Relaxed structures: R-3c Al2O3(0001) on P63/mmc YSF(0001)

3 cells of Al2O3(0001) on 4 of YSF(0001), with [1-100] along [2-1-10]; the film is strained by −2.1% and −2.1% in the plane and +1.1% along its normal. The learned potential PET-MAD placed the film on the substrate, for up to three pairs of terminations. DFT then relaxed up to 6 Å on each side of the interface, with the rest of the substrate held and the rest of the film rigid, and the same atoms of each slab alone.

The interface (48 Al, 24 F, 72 O, 24 S and 24 Y atoms), relaxed in r2SCAN+rVV10:
192
Lattice="-4.0266 6.9743 0 -4.0266 -6.9743 0 0 0 56" pbc="T T F"
F -6.25 -1.019 6.68
F -4.237 2.468 6.68
F -2.257 -3.344 6.752
F -0.243 0.143 6.752
Y -6.278 1.291 7.055
Y -4.265 4.778 7.055
S -4 -2.343 9.623
S -1.987 1.145 9.623
S -6.051 1.169 9.564
S -4.038 4.656 9.564
Y -5.984 -3.523 10.997
Y -3.971 -0.036 10.997
Y -2.066 -3.457 11.081
Y -0.053 0.03 11.081
S -4.027 -4.65 12.483
S -6.04 -1.162 12.483
S -2.013 -1.162 12.483
S -4.027 2.325 12.483
Y -4.027 -4.65 15.218
F -2.013 -3.487 15.218
F -4.027 -2.325 15.218
Y -6.04 -1.162 15.218
Y -2.013 -1.162 15.218
F -4.027 0 15.218
F 0 0 15.218
F -6.04 1.162 15.218
F -2.013 1.162 15.218
Y -4.027 2.325 15.218
F -2.013 3.487 15.218
F -4.027 4.65 15.218
S -4.027 -4.65 17.952
S -6.04 -1.162 17.952
S -2.013 -1.162 17.952
S -4.027 2.325 17.952
Y -2.013 -3.487 19.395
Y -4.027 0 19.395
Y 0 0 19.395
Y -2.013 3.487 19.395
S -4.027 -2.325 20.837
S -6.04 1.162 20.837
S -2.013 1.162 20.837
S -4.027 4.65 20.837
F -4.027 -4.65 23.572
F -2.013 -3.487 23.572
Y -4.027 -2.325 23.572
F -6.04 -1.162 23.572
F -2.013 -1.162 23.572
F -4.027 0 23.572
F 0 0 23.572
Y -6.04 1.162 23.572
Y -2.013 1.162 23.572
F -4.027 2.325 23.572
F -2.013 3.487 23.572
Y -4.027 4.65 23.572
S -4.037 -2.26 26.258
S -6.093 1.109 26.34
S -1.926 1.136 26.348
S -4.012 4.779 26.325
Y -2.019 -3.462 27.637
Y -6.039 -3.461 27.679
Y -3.996 0.04 27.747
Y -4.023 -6.965 27.972
S -4.062 2.412 29.119
S -4.008 -4.515 29.165
S -2.135 -1.276 29.32
S -5.862 -1.184 29.285
Y -4.136 -2.463 31.012
F -5.797 -3.713 31.358
F -3.003 0.805 31.549
F -2.381 -3.855 31.608
F -3.456 5.087 31.638
Y -3.912 2.911 31.84
Al -6.852 -1.592 33.238
Al -2.668 0.543 33.225
Al -2.724 -4.061 33.35
O -4.164 -3.169 33.582
O -5.322 -0.911 33.617
O -2.772 -1.094 33.67
O -4.082 1.502 33.707
O -5.266 3.699 33.744
O -2.813 3.695 33.745
O -6.791 1.289 33.76
O -1.321 1.413 33.778
O -4.173 6.164 33.854
Al -5.432 -4.014 34.617
Al -5.405 0.613 34.625
Al -1.4 -1.705 34.677
Al -4.093 -6.337 34.93
Al -4.089 -1.7 34.853
Al -4.065 2.957 35.015
O -4.167 -4.727 35.893
O -5.412 -2.566 35.86
O -2.67 -2.438 35.866
O -1.407 -0.259 35.94
O -6.659 -0.086 35.917
O -4.161 -0.106 35.858
O -5.403 2.066 35.918
O -2.645 2.25 35.931
O -4.186 4.54 35.952
Al -2.737 -4.021 36.785
Al -6.758 -1.691 36.777
Al -2.741 0.626 36.781
Al -5.419 -4.021 37.233
Al -5.428 0.627 37.232
Al -1.391 -1.687 37.25
O -3.976 -3.303 38.101
O -5.523 -0.98 38.101
O -2.738 -0.8 38.1
O -3.976 1.346 38.101
O -1.497 1.345 38.101
O -6.765 1.525 38.1
O -5.523 3.669 38.101
O -2.738 3.85 38.1
O -3.976 5.996 38.101
Al -4.079 -6.344 38.965
Al -4.079 -1.694 38.965
Al -4.078 2.955 38.965
Al -2.736 -4.019 39.42
Al -6.763 -1.694 39.42
Al -2.736 0.63 39.42
O -4.077 -4.913 40.284
O -5.319 -2.409 40.285
O -2.841 -2.41 40.284
O -4.077 -0.263 40.284
O -6.867 -0.086 40.284
O -1.292 -0.084 40.285
O -5.319 2.24 40.285
O -2.841 2.239 40.284
O -4.077 4.386 40.284
Al -5.421 -4.02 41.147
Al -1.395 -1.695 41.147
Al -5.421 0.63 41.147
Al -4.079 -6.344 41.604
Al -4.079 -1.695 41.604
Al -4.079 2.955 41.604
O -4.181 -3.305 42.467
O -2.634 -0.978 42.467
O -5.422 -0.8 42.466
O -6.66 1.346 42.467
O -4.181 1.345 42.467
O -1.396 1.525 42.466
O -2.634 3.671 42.467
O -5.423 3.85 42.466
O -4.181 5.994 42.467
Al -2.736 -4.019 43.331
Al -6.763 -1.694 43.331
Al -2.736 0.63 43.331
Al -5.421 -4.019 43.786
Al -1.394 -1.694 43.786
Al -5.421 0.63 43.786
O -5.525 -2.41 44.649
O -1.499 -0.086 44.649
O -5.525 2.239 44.649
O -3.976 -4.734 44.651
O -2.735 -2.588 44.65
O -6.762 -0.263 44.65
O -3.976 -0.084 44.651
O -2.735 2.061 44.65
O -3.976 4.565 44.651
Al -4.079 -6.345 45.517
Al -4.079 -1.695 45.517
Al -4.079 2.954 45.517
Al -2.736 -4.02 45.957
Al -6.763 -1.695 45.957
Al -2.736 0.63 45.957
O -4.082 -3.147 46.844
O -5.334 -0.966 46.844
O -2.82 -0.972 46.845
O -6.846 1.353 46.845
O -1.307 1.359 46.844
O -4.082 1.503 46.844
O -5.334 3.684 46.844
O -2.82 3.678 46.845
O -4.082 6.152 46.844
Al -5.421 -4.019 47.854
Al -1.394 -1.694 47.854
Al -5.421 0.63 47.854
Al -4.079 -6.344 48.103
Al -4.079 -1.694 48.103
Al -4.079 2.955 48.103
O -4.192 -4.814 49.023
O -5.348 -2.557 49.021
O -2.698 -2.361 49.022
O -4.192 -0.165 49.023
O -1.322 -0.232 49.021
O -6.725 -0.037 49.022
O -5.348 2.093 49.021
O -2.698 2.288 49.022
O -4.192 4.485 49.023
Al -2.737 -4.019 49.259
Al -6.764 -1.694 49.259
Al -2.737 0.631 49.259

The strained slab of R-3c Al2O3(0001) alone (48 Al and 72 O atoms), relaxed in r2SCAN+rVV10:
120
Lattice="-4.0266 6.9743 0 -4.0266 -6.9743 0 0 0 28.8" pbc="T T F"
Al -2.732 -4.005 6.536
Al -6.758 -1.68 6.536
Al -2.732 0.645 6.536
O -4.149 -3.143 6.75
O -2.77 -1.014 6.75
O -5.303 -0.884 6.75
O -6.796 1.311 6.75
O -1.276 1.441 6.749
O -4.149 1.506 6.75
O -2.769 3.636 6.75
O -5.303 3.766 6.75
O -4.149 6.156 6.75
Al -5.416 -4.005 7.667
Al -1.389 -1.68 7.667
Al -5.416 0.645 7.667
Al -4.074 -6.33 7.916
Al -4.074 -1.68 7.916
Al -4.074 2.969 7.916
O -4.161 -4.733 8.928
O -5.413 -2.554 8.928
O -2.648 -2.403 8.928
O -1.386 -0.229 8.928
O -6.674 -0.079 8.928
O -4.161 -0.084 8.928
O -5.413 2.096 8.928
O -2.648 2.246 8.928
O -4.161 4.566 8.928
Al -2.732 -4.005 9.819
Al -6.758 -1.68 9.819
Al -2.732 0.644 9.819
Al -5.416 -4.005 10.258
Al -1.389 -1.681 10.258
Al -5.416 0.644 10.258
O -3.971 -3.289 11.126
O -5.518 -0.966 11.126
O -2.733 -0.786 11.125
O -3.971 1.36 11.126
O -1.491 1.359 11.126
O -6.76 1.539 11.125
O -5.518 3.684 11.126
O -2.733 3.864 11.125
O -3.971 6.01 11.126
Al -4.073 -6.33 11.99
Al -4.073 -1.68 11.99
Al -4.073 2.969 11.99
Al -2.731 -4.005 12.445
Al -6.758 -1.68 12.445
Al -2.731 0.644 12.445
O -4.072 -4.899 13.309
O -5.314 -2.395 13.31
O -2.836 -2.396 13.309
O -4.072 -0.249 13.309
O -6.862 -0.072 13.309
O -1.287 -0.07 13.31
O -5.314 2.254 13.31
O -2.836 2.253 13.309
O -4.072 4.4 13.309
Al -5.416 -4.006 14.172
Al -1.389 -1.681 14.172
Al -5.416 0.644 14.172
Al -4.074 -6.33 14.629
Al -4.074 -1.681 14.629
Al -4.074 2.969 14.629
O -4.176 -3.291 15.492
O -2.629 -0.964 15.492
O -5.417 -0.786 15.491
O -6.655 1.36 15.492
O -4.176 1.359 15.492
O -1.391 1.539 15.491
O -2.629 3.685 15.492
O -5.417 3.864 15.491
O -4.176 6.008 15.492
Al -2.731 -4.005 16.356
Al -6.758 -1.68 16.356
Al -2.731 0.644 16.356
Al -5.416 -4.005 16.811
Al -1.389 -1.68 16.811
Al -5.416 0.644 16.811
O -3.971 -4.72 17.676
O -2.73 -2.574 17.675
O -5.52 -2.396 17.674
O -6.757 -0.249 17.675
O -3.971 -0.07 17.676
O -1.494 -0.072 17.674
O -2.73 2.075 17.675
O -5.52 2.253 17.674
O -3.971 4.579 17.676
Al -4.074 -6.331 18.542
Al -4.074 -1.681 18.542
Al -4.074 2.969 18.542
Al -2.731 -4.006 18.982
Al -6.758 -1.681 18.982
Al -2.731 0.644 18.982
O -4.077 -3.133 19.869
O -5.329 -0.952 19.869
O -2.814 -0.958 19.869
O -6.841 1.367 19.869
O -1.302 1.373 19.869
O -4.077 1.517 19.869
O -5.329 3.698 19.869
O -2.814 3.691 19.869
O -4.077 6.166 19.869
Al -5.416 -4.005 20.879
Al -1.389 -1.68 20.879
Al -5.416 0.644 20.879
Al -4.074 -6.33 21.128
Al -4.074 -1.68 21.128
Al -4.074 2.969 21.128
O -4.187 -4.8 22.048
O -5.343 -2.543 22.046
O -2.693 -2.347 22.047
O -4.187 -0.151 22.048
O -1.317 -0.218 22.046
O -6.72 -0.023 22.047
O -5.343 2.107 22.046
O -2.693 2.302 22.047
O -4.187 4.499 22.048
Al -2.732 -4.005 22.284
Al -6.759 -1.68 22.284
Al -2.732 0.645 22.284
